Relaxed crystal structures

Ni2Zn3Ge (Fd-3m), relaxed in revTPSS:
{"group": "Fd-3m", "origin": 2, "cell": {"a": 10.697}, "sites": [["Ni", "32e", 0.2133, 0.2133, 0.2133], ["Zn", "48f", 0.4408, 0.125, 0.125], ["Ge", "16c", 0, 0, 0]]}

Pr3Ni4Ga4 (I-43m), relaxed in r2SCAN:
{"group": "I-43m", "cell": {"a": 7.416}, "sites": [["Pr", "6b", 0, 0.5, 0.5], ["Ni", "8c", 0.1205, 0.1205, 0.1205], ["Ga", "8c", 0.3026, 0.3026, 0.3026]]}

Co3Ni4 (I4/mmm), relaxed in r2SCAN:
{"group": "I4/mmm", "cell": {"a": 2.457, "c": 24.49}, "sites": [["Co", "2a", 0, 0, 0], ["Co", "4e", 0, 0, 0.2856], ["Ni", "4e", 0, 0, 0.1433], ["Ni", "4e", 0, 0, 0.4288]]}

Y12Ni6Bi (Im-3), relaxed in r2SCAN:
{"group": "Im-3", "cell": {"a": 9.775}, "sites": [["Y", "24g", 0, 0.1902, 0.3073], ["Ni", "12e", 0.12, 0, 0.5], ["Bi", "2a", 0, 0, 0]]}

NiCuSb2 (P-3m1), relaxed in r2SCAN:
{"group": "P-3m1", "cell": {"a": 4.065, "c": 5.109}, "sites": [["Ni", "1a", 0, 0, 0], ["Cu", "1b", 0, 0, 0.5], ["Sb", "2d", "1/3", "2/3", 0.2256]]}

Pr3Ni4Ga4 (Immm), relaxed in r2SCAN:
{"group": "Immm", "cell": {"a": 4.084, "b": 4.22, "c": 24.394}, "sites": [["Pr", "2a", 0, 0, 0], ["Pr", "4j", 0.5, 0, 0.3485], ["Ni", "4j", 0.5, 0, 0.1006], ["Ni", "4i", 0, 0, 0.2505], ["Ga", "4j", 0.5, 0, 0.201], ["Ga", "4i", 0, 0, 0.4468]]}
